Relaxed structures from a DFT study of an adlayer of dmpd on Ru(10-15)

They can include metastable forms and reference structures, such as a clean host or a free molecule. Learned potentials proposed many of the starting structures, and made any amorphous part.

A slab (C28H44Ru100), relaxed in rev-vdW-DF2 with the first 50 atoms held:
172
Lattice="14.2115 0 0 -6.4626 11.9131 0 0 0 25" pbc="T T F"
Ru 7.378 0.919 6
Ru 6.086 3.301 6
Ru 4.793 5.684 6
Ru 3.501 8.067 6
Ru 2.208 10.449 6
Ru 0.273 0.148 6.134
Ru -1.02 2.53 6.134
Ru -2.312 4.913 6.134
Ru -3.605 7.296 6.134
Ru -4.897 9.678 6.134
Ru 4.793 1.058 6.803
Ru 3.501 3.441 6.803
Ru 2.208 5.824 6.803
Ru 0.916 8.206 6.803
Ru -0.377 10.589 6.803
Ru 11.899 0.287 6.937
Ru 10.607 2.67 6.937
Ru 9.314 5.053 6.937
Ru 8.022 7.435 6.937
Ru 6.729 9.818 6.937
Ru 2.208 1.198 7.607
Ru 0.916 3.581 7.607
Ru -0.377 5.963 7.607
Ru -1.669 8.346 7.607
Ru -2.962 10.729 7.607
Ru 9.314 0.427 7.741
Ru 8.022 2.81 7.741
Ru 6.729 5.192 7.741
Ru 5.437 7.575 7.741
Ru 4.144 9.957 7.741
Ru -0.377 1.338 8.411
Ru -1.669 3.72 8.411
Ru -2.962 6.103 8.411
Ru -4.254 8.485 8.411
Ru -5.547 10.868 8.411
Ru 6.729 0.567 8.544
Ru 5.437 2.949 8.544
Ru 4.144 5.332 8.544
Ru 2.852 7.714 8.544
Ru 1.559 10.097 8.544
Ru 11.25 1.477 9.214
Ru 9.957 3.86 9.214
Ru 8.665 6.242 9.214
Ru 7.372 8.625 9.214
Ru 6.08 11.008 9.214
Ru 4.144 0.706 9.348
Ru 2.852 3.089 9.348
Ru 1.559 5.471 9.348
Ru 0.267 7.854 9.348
Ru -1.026 10.237 9.348
Ru 8.673 1.617 10.014
Ru 7.38 4.002 10.012
Ru 6.087 6.387 10.017
Ru 4.79 8.76 10.017
Ru 3.502 11.151 10.022
Ru 1.562 0.85 10.118
Ru 0.282 3.234 10.132
Ru -1.021 5.615 10.116
Ru -2.307 8.001 10.129
Ru -3.609 10.375 10.125
Ru 6.077 1.748 10.775
Ru 4.784 4.147 10.773
Ru 3.499 6.518 10.775
Ru 2.203 8.904 10.769
Ru 0.909 11.277 10.773
Ru 11.899 3.353 10.95
Ru 10.607 5.741 10.948
Ru 9.306 8.118 10.943
Ru 8.004 10.525 10.904
Ru 13.175 0.985 10.955
Ru 3.484 1.868 11.626
Ru 2.19 4.286 11.638
Ru 0.888 6.65 11.625
Ru -1.707 11.423 11.632
Ru 10.596 1.114 11.708
Ru 9.296 3.503 11.713
Ru 8.014 5.882 11.719
Ru 6.715 8.258 11.727
Ru -0.388 9.046 11.652
Ru 5.409 10.633 11.731
Ru 0.876 2.061 12.328
Ru -0.405 4.409 12.329
Ru -1.697 6.807 12.327
Ru -2.999 9.143 12.339
Ru 6.713 3.631 12.44
Ru -4.313 11.51 12.376
Ru 7.959 1.239 12.461
Ru 5.427 6.023 12.459
Ru 4.065 8.367 12.488
Ru 2.818 10.775 12.456
Ru 11.346 4.604 13.13
Ru 8.59 9.284 13.119
Ru 5.525 1.408 13.248
Ru 12.547 2.218 13.163
Ru 10.049 6.959 13.153
Ru 7.389 11.732 13.163
Ru 4.204 3.788 13.293
Ru 2.841 6.201 13.339
Ru 1.609 8.561 13.293
Ru 0.284 10.993 13.343
H 10.246 1.604 14.344
C -4.1 11.573 14.531
H 1.967 2.262 14.568
H 3.267 0.269 14.662
C 11.231 1.744 14.806
H 9.538 3.763 14.825
H -1.484 9.031 14.811
H 5.5 9.05 14.847
H -3.919 10.557 14.883
C 1.145 0.322 14.974
C 10.564 4.101 15.039
H 1.021 5.253 14.983
C 4.975 2.672 15.142
H 5.133 10.753 15.142
H 3.191 11.408 15.067
H 6.967 4.401 15.242
H 6.048 5.917 15.151
H 8.607 5.93 15.155
C 1.643 6.138 15.173
C 9.601 6.393 15.165
C 8.169 9.142 15.191
C 7.257 10.261 15.166
C 1.333 1.771 15.333
C 11.53 3.045 15.307
C 4.846 4.108 15.326
C 3.507 4.607 15.296
C 10.736 5.507 15.274
C 1.35 9.399 15.267
C 7.654 11.633 15.326
H 11.579 0.88 15.375
H 0.393 2.326 15.407
H 5.994 2.317 15.365
H 2.722 3.846 15.36
H 7.685 8.181 15.397
C 5.806 9.937 15.428
C 1.131 10.83 15.361
H 8.584 0.838 15.542
C 3.016 5.951 15.523
C -0.172 11.406 15.53
H 4.185 2.04 15.567
C 6.075 4.923 15.627
H -1.307 5.618 15.554
H 1.09 6.984 15.571
H -2.165 7.147 15.716
H 0.524 8.799 15.679
H 2.334 9.098 15.655
H 9.107 9.273 15.742
C -1.833 9.537 15.717
C 2.326 11.681 15.693
H 13.392 0.377 15.811
H 9.659 7.289 15.788
H 6.353 0.534 15.852
C -2.232 6.076 15.921
H 4.67 7.318 15.983
C -1.327 10.711 16.13
H 1.871 1.846 16.3
H -0.855 3.819 16.297
H -2.665 9.082 16.259
C 3.757 6.907 16.429
C -1.713 3.158 16.468
H 5.664 9.71 16.502
H 12.886 2.167 16.737
H 6.201 5.064 16.716
H 3.113 7.746 16.718
H 2.614 11.524 16.751
H -2.278 5.943 17.018
H 4.212 0.511 17.08
H 11.96 3.55 17.347
C -1.91 11.407 17.335
H 4.046 6.382 17.356
H -2.765 10.852 17.746
H -1.151 11.522 18.127

A slab (C28H44Ru100), relaxed in rev-vdW-DF2 with the first 50 atoms held:
172
Lattice="14.2115 0 0 -6.4626 11.9131 0 0 0 25" pbc="T T F"
Ru 7.378 0.919 6
Ru 6.086 3.301 6
Ru 4.793 5.684 6
Ru 3.501 8.067 6
Ru 2.208 10.449 6
Ru 0.273 0.148 6.134
Ru -1.02 2.53 6.134
Ru -2.312 4.913 6.134
Ru -3.605 7.296 6.134
Ru -4.897 9.678 6.134
Ru 4.793 1.058 6.803
Ru 3.501 3.441 6.803
Ru 2.208 5.824 6.803
Ru 0.916 8.206 6.803
Ru -0.377 10.589 6.803
Ru 11.899 0.287 6.937
Ru 10.607 2.67 6.937
Ru 9.314 5.053 6.937
Ru 8.022 7.435 6.937
Ru 6.729 9.818 6.937
Ru 2.208 1.198 7.607
Ru 0.916 3.581 7.607
Ru -0.377 5.963 7.607
Ru -1.669 8.346 7.607
Ru -2.962 10.729 7.607
Ru 9.314 0.427 7.741
Ru 8.022 2.81 7.741
Ru 6.729 5.192 7.741
Ru 5.437 7.575 7.741
Ru 4.144 9.957 7.741
Ru -0.377 1.338 8.411
Ru -1.669 3.72 8.411
Ru -2.962 6.103 8.411
Ru -4.254 8.485 8.411
Ru -5.547 10.868 8.411
Ru 6.729 0.567 8.544
Ru 5.437 2.949 8.544
Ru 4.144 5.332 8.544
Ru 2.852 7.714 8.544
Ru 1.559 10.097 8.544
Ru 11.25 1.477 9.214
Ru 9.957 3.86 9.214
Ru 8.665 6.242 9.214
Ru 7.372 8.625 9.214
Ru 6.08 11.008 9.214
Ru 4.144 0.706 9.348
Ru 2.852 3.089 9.348
Ru 1.559 5.471 9.348
Ru 0.267 7.854 9.348
Ru -1.026 10.237 9.348
Ru 8.672 1.615 10.014
Ru 7.379 4.002 10.012
Ru 6.088 6.386 10.017
Ru 4.792 8.759 10.014
Ru 3.5 11.149 10.019
Ru 1.562 0.851 10.12
Ru 0.281 3.234 10.132
Ru -1.022 5.615 10.114
Ru -2.308 8.001 10.128
Ru -3.609 10.375 10.124
Ru 6.077 1.747 10.776
Ru 4.784 4.147 10.775
Ru 3.501 6.516 10.774
Ru 2.204 8.904 10.774
Ru 0.906 11.275 10.777
Ru 11.899 3.351 10.948
Ru 10.607 5.741 10.945
Ru 9.305 8.12 10.943
Ru 8.005 10.525 10.903
Ru 13.174 0.986 10.953
Ru 3.484 1.868 11.627
Ru 2.19 4.285 11.64
Ru 0.887 6.647 11.627
Ru -0.391 9.044 11.648
Ru -1.707 11.423 11.632
Ru 10.595 1.112 11.707
Ru 9.295 3.502 11.713
Ru 8.016 5.882 11.718
Ru 6.719 8.259 11.725
Ru 5.408 10.632 11.729
Ru 0.872 2.062 12.329
Ru -0.406 4.413 12.329
Ru -1.7 6.807 12.326
Ru -2.998 9.144 12.338
Ru 6.713 3.627 12.44
Ru -4.315 11.513 12.374
Ru 7.962 1.233 12.464
Ru 5.428 6.022 12.458
Ru 4.077 8.371 12.482
Ru 2.824 10.775 12.454
Ru 11.341 4.602 13.127
Ru 8.591 9.285 13.121
Ru 12.536 2.217 13.166
Ru 10.051 6.958 13.152
Ru 7.386 11.733 13.159
Ru 5.528 1.406 13.252
Ru 4.205 3.788 13.297
Ru 2.842 6.208 13.337
Ru 1.634 8.546 13.277
Ru 0.279 10.984 13.358
H 10.206 1.59 14.309
C -4.122 11.61 14.527
H 1.913 2.296 14.573
H 3.233 0.323 14.655
C 11.19 1.714 14.782
H 9.529 3.771 14.823
H -1.535 9.014 14.757
H 5.533 8.995 14.863
H -3.927 10.6 14.885
C 1.112 0.342 14.97
C 10.563 4.083 15.036
H 1.026 5.264 15.005
C 4.987 2.692 15.149
H 6.078 5.926 15.103
H 5.123 10.695 15.114
H 6.984 4.408 15.243
H 8.651 5.958 15.194
C 1.65 6.151 15.176
C 9.655 6.399 15.177
C 8.191 9.146 15.197
C 1.251 9.461 15.212
C 7.261 10.25 15.166
H 3.109 11.447 15.234
H 11.525 0.835 15.334
C 1.281 1.793 15.332
C 11.501 3.001 15.308
C 4.861 4.129 15.322
C 3.52 4.626 15.299
C 10.77 5.483 15.277
C 7.632 11.629 15.323
H 0.334 2.337 15.402
H 6.009 2.34 15.365
H 2.738 3.863 15.377
H 7.724 8.177 15.411
C 5.814 9.901 15.424
C 1.034 10.883 15.386
H -1.271 5.511 15.543
C 3.027 5.972 15.516
H 2.254 9.147 15.546
C -0.293 11.419 15.519
H 8.479 0.889 15.616
H 4.202 2.063 15.587
C 6.092 4.945 15.608
H 1.1 7.002 15.57
H 0.442 8.829 15.608
H -2.061 7.079 15.683
H 9.13 9.294 15.74
C -1.9 9.495 15.67
H 13.356 0.36 15.804
H 9.745 7.299 15.793
C 2.205 11.732 15.794
H 6.192 0.542 15.859
C -2.173 6.015 15.907
H 4.742 7.235 16.031
C -1.432 10.678 16.101
H -2.716 9.004 16.204
H 1.813 1.873 16.301
H -0.913 3.742 16.379
C 3.76 6.94 16.414
C 12.435 3.079 16.502
H 5.67 9.695 16.502
H 3.17 7.851 16.572
H 6.212 5.116 16.694
H 12.81 2.08 16.759
H 2.413 11.59 16.872
H -2.218 5.903 17.007
H 4.032 0.43 17.056
C -2.044 11.342 17.31
H 11.866 3.453 17.37
H 3.913 6.472 17.403
H -2.875 10.749 17.716
H -1.293 11.487 18.104

A slab (C28H44Ru100), relaxed in rev-vdW-DF2 with the first 50 atoms held:
172
Lattice="14.2115 0 0 -6.4626 11.9131 0 0 0 25" pbc="T T F"
Ru 7.378 0.919 6
Ru 6.086 3.301 6
Ru 4.793 5.684 6
Ru 3.501 8.067 6
Ru 2.208 10.449 6
Ru 0.273 0.148 6.134
Ru -1.02 2.53 6.134
Ru -2.312 4.913 6.134
Ru -3.605 7.296 6.134
Ru -4.897 9.678 6.134
Ru 4.793 1.058 6.803
Ru 3.501 3.441 6.803
Ru 2.208 5.824 6.803
Ru 0.916 8.206 6.803
Ru -0.377 10.589 6.803
Ru 11.899 0.287 6.937
Ru 10.607 2.67 6.937
Ru 9.314 5.053 6.937
Ru 8.022 7.435 6.937
Ru 6.729 9.818 6.937
Ru 2.208 1.198 7.607
Ru 0.916 3.581 7.607
Ru -0.377 5.963 7.607
Ru -1.669 8.346 7.607
Ru -2.962 10.729 7.607
Ru 9.314 0.427 7.741
Ru 8.022 2.81 7.741
Ru 6.729 5.192 7.741
Ru 5.437 7.575 7.741
Ru 4.144 9.957 7.741
Ru -0.377 1.338 8.411
Ru -1.669 3.72 8.411
Ru -2.962 6.103 8.411
Ru -4.254 8.485 8.411
Ru -5.547 10.868 8.411
Ru 6.729 0.567 8.544
Ru 5.437 2.949 8.544
Ru 4.144 5.332 8.544
Ru 2.852 7.714 8.544
Ru 1.559 10.097 8.544
Ru 11.25 1.477 9.214
Ru 9.957 3.86 9.214
Ru 8.665 6.242 9.214
Ru 7.372 8.625 9.214
Ru 6.08 11.008 9.214
Ru 4.144 0.706 9.348
Ru 2.852 3.089 9.348
Ru 1.559 5.471 9.348
Ru 0.267 7.854 9.348
Ru -1.026 10.237 9.348
Ru 8.672 1.615 10.015
Ru 7.379 4.002 10.012
Ru 6.088 6.386 10.016
Ru 4.793 8.76 10.012
Ru 3.499 11.149 10.018
Ru 1.563 0.851 10.12
Ru 0.281 3.234 10.132
Ru -1.022 5.614 10.114
Ru -2.308 8 10.127
Ru -3.608 10.376 10.124
Ru 6.077 1.746 10.777
Ru 4.784 4.147 10.776
Ru 3.501 6.516 10.773
Ru 2.205 8.904 10.775
Ru 0.903 11.275 10.78
Ru 11.899 3.352 10.949
Ru 10.606 5.741 10.945
Ru 9.306 8.12 10.942
Ru 8.005 10.526 10.903
Ru 13.175 0.987 10.953
Ru 3.486 1.869 11.627
Ru 2.19 4.285 11.64
Ru 0.889 6.647 11.626
Ru -0.396 9.043 11.646
Ru -1.705 11.425 11.635
Ru 10.595 1.112 11.707
Ru 9.295 3.502 11.713
Ru 8.017 5.882 11.718
Ru 6.72 8.26 11.725
Ru 5.409 10.633 11.729
Ru 0.873 2.062 12.329
Ru -0.406 4.414 12.328
Ru -1.7 6.806 12.326
Ru -2.995 9.144 12.337
Ru 6.713 3.626 12.44
Ru -4.314 11.513 12.373
Ru 7.964 1.234 12.466
Ru 5.429 6.023 12.457
Ru 4.082 8.374 12.479
Ru 2.826 10.777 12.453
Ru 11.341 4.603 13.128
Ru 8.59 9.287 13.12
Ru 12.54 2.219 13.165
Ru 10.048 6.96 13.152
Ru 7.388 11.735 13.16
Ru 5.527 1.41 13.255
Ru 4.205 3.795 13.3
Ru 2.837 6.212 13.335
Ru 1.638 8.544 13.265
Ru 0.282 10.981 13.37
H 10.223 1.601 14.331
C -4.113 11.606 14.525
H 1.943 2.294 14.566
H 3.249 0.312 14.653
C 11.208 1.736 14.796
H 9.53 3.776 14.829
H -1.579 9.073 14.8
H 5.52 9.029 14.865
H -3.924 10.594 14.882
C 1.128 0.347 14.969
C 10.561 4.101 15.039
H 1.004 5.288 14.997
H 6.05 5.971 15.088
H 5.123 10.732 15.113
C 4.984 2.732 15.16
H 8.627 5.955 15.179
C 1.627 6.176 15.163
C 9.626 6.406 15.172
C 8.178 9.158 15.194
C 1.212 9.516 15.179
C 7.258 10.271 15.165
H 3.108 11.472 15.245
C 1.308 1.798 15.328
C 11.514 3.031 15.307
C 4.845 4.169 15.324
H 6.967 4.462 15.256
C 3.501 4.659 15.296
C 10.751 5.505 15.274
C 7.643 11.646 15.323
H 11.551 0.866 15.358
H 0.365 2.348 15.399
H 6.01 2.393 15.37
H 2.722 3.892 15.373
H 7.704 8.194 15.409
C 5.808 9.934 15.425
C 1.025 10.935 15.389
H -1.29 5.575 15.548
C 3.002 6.002 15.514
H 1.074 7.032 15.547
H 2.228 9.182 15.459
C -0.302 11.475 15.519
H 8.492 0.926 15.623
H 4.206 2.096 15.6
C 6.069 4.997 15.607
H 0.411 8.882 15.585
H -2.113 7.126 15.688
H 9.119 9.3 15.738
C -1.909 9.554 15.727
H 13.374 0.384 15.805
H 6.189 0.601 15.849
H 9.702 7.306 15.788
C 2.205 11.768 15.801
C -2.203 6.059 15.91
H 4.711 7.272 16.036
C -1.426 10.738 16.136
H 1.843 1.875 16.296
H -0.883 3.791 16.331
H -2.707 9.065 16.291
C 3.725 6.979 16.41
C 12.468 3.129 16.482
H 5.663 9.731 16.504
H 3.133 7.891 16.552
H 12.851 2.135 16.747
H 6.181 5.185 16.691
H 2.406 11.624 16.881
H -2.249 5.944 17.009
H 4.065 0.496 17.113
H 11.917 3.515 17.357
H 3.867 6.521 17.406
C -1.999 11.411 17.361
H -2.813 10.818 17.8
H -1.221 11.565 18.127

A slab (C35H55Ru100), relaxed in rev-vdW-DF2 with the first 50 atoms held:
190
Lattice="14.2115 0 0 -6.4626 11.9131 0 0 0 25" pbc="T T F"
Ru 7.378 0.919 6
Ru 6.086 3.301 6
Ru 4.793 5.684 6
Ru 3.501 8.067 6
Ru 2.208 10.449 6
Ru 0.273 0.148 6.134
Ru -1.02 2.53 6.134
Ru -2.312 4.913 6.134
Ru -3.605 7.296 6.134
Ru -4.897 9.678 6.134
Ru 4.793 1.058 6.803
Ru 3.501 3.441 6.803
Ru 2.208 5.824 6.803
Ru 0.916 8.206 6.803
Ru -0.377 10.589 6.803
Ru 11.899 0.287 6.937
Ru 10.607 2.67 6.937
Ru 9.314 5.053 6.937
Ru 8.022 7.435 6.937
Ru 6.729 9.818 6.937
Ru 2.208 1.198 7.607
Ru 0.916 3.581 7.607
Ru -0.377 5.963 7.607
Ru -1.669 8.346 7.607
Ru -2.962 10.729 7.607
Ru 9.314 0.427 7.741
Ru 8.022 2.81 7.741
Ru 6.729 5.192 7.741
Ru 5.437 7.575 7.741
Ru 4.144 9.957 7.741
Ru -0.377 1.338 8.411
Ru -1.669 3.72 8.411
Ru -2.962 6.103 8.411
Ru -4.254 8.485 8.411
Ru -5.547 10.868 8.411
Ru 6.729 0.567 8.544
Ru 5.437 2.949 8.544
Ru 4.144 5.332 8.544
Ru 2.852 7.714 8.544
Ru 1.559 10.097 8.544
Ru 11.25 1.477 9.214
Ru 9.957 3.86 9.214
Ru 8.665 6.242 9.214
Ru 7.372 8.625 9.214
Ru 6.08 11.008 9.214
Ru 4.144 0.706 9.348
Ru 2.852 3.089 9.348
Ru 1.559 5.471 9.348
Ru 0.267 7.854 9.348
Ru -1.026 10.237 9.348
Ru 8.666 1.628 10.022
Ru 7.363 4.012 10.022
Ru 6.092 6.39 10.031
Ru 4.801 8.77 10.017
Ru 3.506 11.152 10.024
Ru 1.558 0.841 10.114
Ru 0.273 3.218 10.108
Ru -1.009 5.608 10.123
Ru -2.305 8 10.114
Ru -3.6 10.368 10.114
Ru 6.051 1.744 10.797
Ru 4.752 4.118 10.822
Ru 3.503 6.532 10.782
Ru 2.2 8.914 10.777
Ru 0.906 11.288 10.779
Ru 13.172 0.978 10.943
Ru 11.857 3.361 10.958
Ru 10.581 5.753 10.957
Ru 9.32 8.097 10.974
Ru 7.987 10.505 10.967
Ru 3.477 1.865 11.595
Ru 2.17 4.251 11.6
Ru 0.892 6.659 11.624
Ru -0.377 9.037 11.631
Ru -1.699 11.41 11.616
Ru 10.588 1.106 11.709
Ru 9.278 3.478 11.743
Ru 5.402 10.668 11.719
Ru 7.994 5.905 11.764
Ru 6.657 8.271 11.784
Ru 0.879 2.001 12.303
Ru -0.394 4.388 12.307
Ru -1.65 6.767 12.309
Ru -4.301 11.535 12.307
Ru -2.969 9.168 12.378
Ru 7.92 1.241 12.473
Ru 5.384 6.019 12.541
Ru 4.046 8.401 12.473
Ru 2.791 10.776 12.505
Ru 6.637 3.599 12.567
Ru 11.385 4.595 13.129
Ru 8.705 9.353 13.116
Ru 12.563 2.202 13.177
Ru 2.864 6.205 13.221
Ru 10.136 7.003 13.238
Ru 7.46 11.747 13.207
Ru 5.431 1.383 13.333
Ru 1.552 8.478 13.307
Ru 0.294 10.974 13.344
Ru 3.973 3.8 13.381
H 8.347 6.148 13.617
H 9.481 4.083 13.67
C 8.477 3.476 13.846
C 7.25 5.653 13.935
C 6.556 8.071 13.867
H 3.31 0.029 14.201
H 7.536 8.531 14.339
H 5.789 8.736 14.306
H 2.015 1.94 14.428
H 8.724 2.583 14.435
H 0.51 3.7 14.431
C 6.391 6.703 14.436
C 7.448 4.301 14.462
C -2.551 9.14 14.496
H 3 10.863 14.486
H -1.478 9.364 14.592
C 1.973 11.297 14.714
C 4.157 0.45 14.776
C 2.85 2.539 14.84
H 0.957 5.371 14.862
H -0.887 7.006 14.867
C -2.904 7.777 14.971
H -3.149 9.921 14.984
H 8.506 0.398 15.11
C 12.161 3.395 15.054
C 2.535 3.896 15.109
C 1.104 4.313 15.137
C 13.363 1.243 15.213
C 3.551 4.891 15.241
C -5.737 11.288 15.154
H 1.549 0.079 15.297
H 10.612 0.402 15.325
H 0.053 1.846 15.345
C 3.99 1.768 15.3
C 12.112 1.96 15.265
H 11.216 3.898 15.321
H 9.383 8.53 15.337
C 1.048 10.394 15.334
H 5.245 10.612 15.3
C 7.121 11.727 15.344
H -1.178 3.938 15.407
H 3.198 5.935 15.395
C 9.96 7.594 15.418
C 1.323 8.926 15.397
H -1.837 11.616 15.414
C -1.767 6.959 15.532
H -5.497 10.285 15.522
H 10.008 2.043 15.649
H 0.362 8.405 15.556
H -2.015 5.904 15.663
C 10.849 1.354 15.799
C 6.99 3.83 15.816
H 4.467 4.723 15.793
C 5.845 6.792 15.845
H 5.909 3.865 15.927
H 4.867 7.297 15.854
C 6.124 10.767 15.939
H 7.286 2.779 15.955
H 9.671 4.801 16.043
H 6.593 9.787 16.094
H 0.71 4.158 16.16
H 6.527 0.085 16.429
H 5.771 5.851 16.391
H 6.539 7.424 16.425
H 1.419 6.477 16.544
H -1.472 7.375 16.518
C 2.252 8.484 16.476
H 3.561 10.167 16.492
C 0.24 10.918 16.5
H 7.445 4.425 16.623
C 9.503 6.865 16.619
H -0.726 10.398 16.607
C 4.478 2.033 16.71
H 10.941 1.186 16.888
H 5.513 1.718 16.879
C 9.891 5.442 16.909
C 3.297 9.204 16.924
H 5.776 11.125 16.922
H 4.37 3.079 17.022
H 10.964 5.343 17.13
C 1.836 7.236 17.216
H 3.84 1.434 17.387
H 8.454 8.574 17.358
H 0.817 10.722 17.424
C 8.736 7.529 17.51
H 9.341 5.059 17.779
H 2.667 6.793 17.784
H 3.908 8.854 17.759
H 1.035 7.491 17.932
H 8.385 7.052 18.427

A slab (C35H55Ru100), relaxed in rev-vdW-DF2 with the first 50 atoms held:
190
Lattice="14.2115 0 0 -6.4626 11.9131 0 0 0 25" pbc="T T F"
Ru 7.378 0.919 6
Ru 6.086 3.301 6
Ru 4.793 5.684 6
Ru 3.501 8.067 6
Ru 2.208 10.449 6
Ru 0.273 0.148 6.134
Ru -1.02 2.53 6.134
Ru -2.312 4.913 6.134
Ru -3.605 7.296 6.134
Ru -4.897 9.678 6.134
Ru 4.793 1.058 6.803
Ru 3.501 3.441 6.803
Ru 2.208 5.824 6.803
Ru 0.916 8.206 6.803
Ru -0.377 10.589 6.803
Ru 11.899 0.287 6.937
Ru 10.607 2.67 6.937
Ru 9.314 5.053 6.937
Ru 8.022 7.435 6.937
Ru 6.729 9.818 6.937
Ru 2.208 1.198 7.607
Ru 0.916 3.581 7.607
Ru -0.377 5.963 7.607
Ru -1.669 8.346 7.607
Ru -2.962 10.729 7.607
Ru 9.314 0.427 7.741
Ru 8.022 2.81 7.741
Ru 6.729 5.192 7.741
Ru 5.437 7.575 7.741
Ru 4.144 9.957 7.741
Ru -0.377 1.338 8.411
Ru -1.669 3.72 8.411
Ru -2.962 6.103 8.411
Ru -4.254 8.485 8.411
Ru -5.547 10.868 8.411
Ru 6.729 0.567 8.544
Ru 5.437 2.949 8.544
Ru 4.144 5.332 8.544
Ru 2.852 7.714 8.544
Ru 1.559 10.097 8.544
Ru 11.25 1.477 9.214
Ru 9.957 3.86 9.214
Ru 8.665 6.242 9.214
Ru 7.372 8.625 9.214
Ru 6.08 11.008 9.214
Ru 4.144 0.706 9.348
Ru 2.852 3.089 9.348
Ru 1.559 5.471 9.348
Ru 0.267 7.854 9.348
Ru -1.026 10.237 9.348
Ru 8.664 1.631 10.03
Ru 7.377 4.01 10.023
Ru 6.086 6.386 10.029
Ru 4.796 8.772 10.016
Ru 3.506 11.155 10.018
Ru 1.558 0.855 10.111
Ru 0.262 3.227 10.111
Ru -1.015 5.606 10.126
Ru -2.304 7.998 10.114
Ru -3.596 10.373 10.116
Ru 6.058 1.749 10.795
Ru 4.752 4.124 10.818
Ru 3.498 6.534 10.783
Ru 2.205 8.912 10.777
Ru 0.904 11.28 10.777
Ru 13.172 0.98 10.938
Ru 11.862 3.352 10.955
Ru 10.573 5.768 10.968
Ru 9.317 8.112 10.977
Ru 7.994 10.496 10.961
Ru 3.476 1.867 11.603
Ru 2.172 4.252 11.599
Ru 0.88 6.652 11.624
Ru -0.376 9.044 11.63
Ru -1.685 11.416 11.615
Ru 10.585 1.108 11.711
Ru 5.399 10.675 11.715
Ru 9.258 3.47 11.792
Ru 8.001 5.895 11.762
Ru 6.668 8.292 11.765
Ru 0.87 2.016 12.301
Ru -0.432 4.391 12.323
Ru -1.655 6.752 12.315
Ru -4.289 11.569 12.293
Ru -2.943 9.17 12.382
Ru 7.906 1.229 12.483
Ru 6.656 3.62 12.505
Ru 4.058 8.396 12.483
Ru 2.8 10.769 12.497
Ru 5.364 6.017 12.579
Ru 11.327 4.569 13.122
Ru 8.757 9.402 13.116
Ru 12.558 2.187 13.191
Ru 2.832 6.189 13.217
Ru 10.128 7.036 13.245
Ru 7.468 11.742 13.18
Ru 5.448 1.401 13.335
Ru 1.545 8.482 13.291
Ru 3.979 3.805 13.371
Ru 0.302 10.975 13.361
H 8.344 6.246 13.592
H 7.186 8.383 13.738
C 6.142 7.754 13.824
C 9.07 3.775 13.887
C 7.316 5.565 13.89
H 9.778 4.675 14.195
C 7.718 4.231 14.323
H -3.014 11.88 14.28
H 9.371 2.882 14.444
H 5.482 8.421 14.412
H 3.063 10.872 14.434
H 2.142 1.863 14.491
H 0.609 3.591 14.489
C 6.369 6.481 14.503
C -2.516 9.138 14.498
H -1.442 9.356 14.603
C 2.037 11.321 14.664
C 4.287 0.402 14.847
H -0.864 7 14.834
C 2.969 2.479 14.885
H 1.022 5.269 14.894
H 8.597 0.431 15.04
C -2.879 7.779 14.973
H -3.112 9.922 14.983
C 12.226 3.315 15.129
C -5.699 11.177 15.066
C 13.421 1.147 15.203
C 2.631 3.829 15.152
C 1.191 4.219 15.189
H 5.274 10.555 15.18
H 0.121 1.737 15.329
C 4.127 1.729 15.341
C 12.181 1.88 15.307
C 3.633 4.838 15.268
H 9.395 8.513 15.34
C 1.122 10.441 15.335
C 7.164 11.628 15.295
H -4.86 11.851 15.262
H -1.086 3.853 15.418
H 3.276 5.877 15.429
C 9.993 7.597 15.444
C 1.35 8.961 15.372
H -5.493 10.15 15.397
H 10.677 0.319 15.466
H 11.318 3.821 15.471
C -1.74 6.943 15.505
H 0.37 8.477 15.54
H -1.667 11.586 15.473
H 7.475 2.521 15.586
C 7.231 3.596 15.6
H -1.993 5.885 15.613
H 6.149 3.669 15.694
H 10.096 1.954 15.85
H 4.577 4.668 15.772
C 6.163 10.634 15.82
C 10.951 1.27 15.921
H 6.622 9.637 15.864
C 6.022 6.524 15.972
H 5.038 6.986 16.134
H 0.804 4.076 16.216
H 9.801 4.815 16.254
C 2.276 8.458 16.427
H 3.664 10.072 16.429
H 6.702 0.148 16.492
H 7.701 4.042 16.497
H 6.074 5.569 16.5
H 1.363 6.489 16.477
H 6.77 7.177 16.452
H -1.432 7.336 16.496
C 0.402 10.978 16.551
C 4.656 2.047 16.726
C 9.581 6.917 16.692
H -0.562 10.473 16.721
H 5.838 10.899 16.84
H 5.69 1.725 16.881
C 3.367 9.118 16.859
H 11.13 1.092 16.998
H 4.576 3.107 16.994
C 10.011 5.525 17.065
C 1.809 7.224 17.158
H 11.088 5.467 17.281
H 4.028 1.491 17.446
H 8.511 8.644 17.361
H 1.035 10.774 17.434
C 8.824 7.617 17.565
H 2.619 6.742 17.724
H 3.975 8.734 17.68
H 1.016 7.505 17.874
H 9.475 5.187 17.963
H 8.511 7.187 18.517
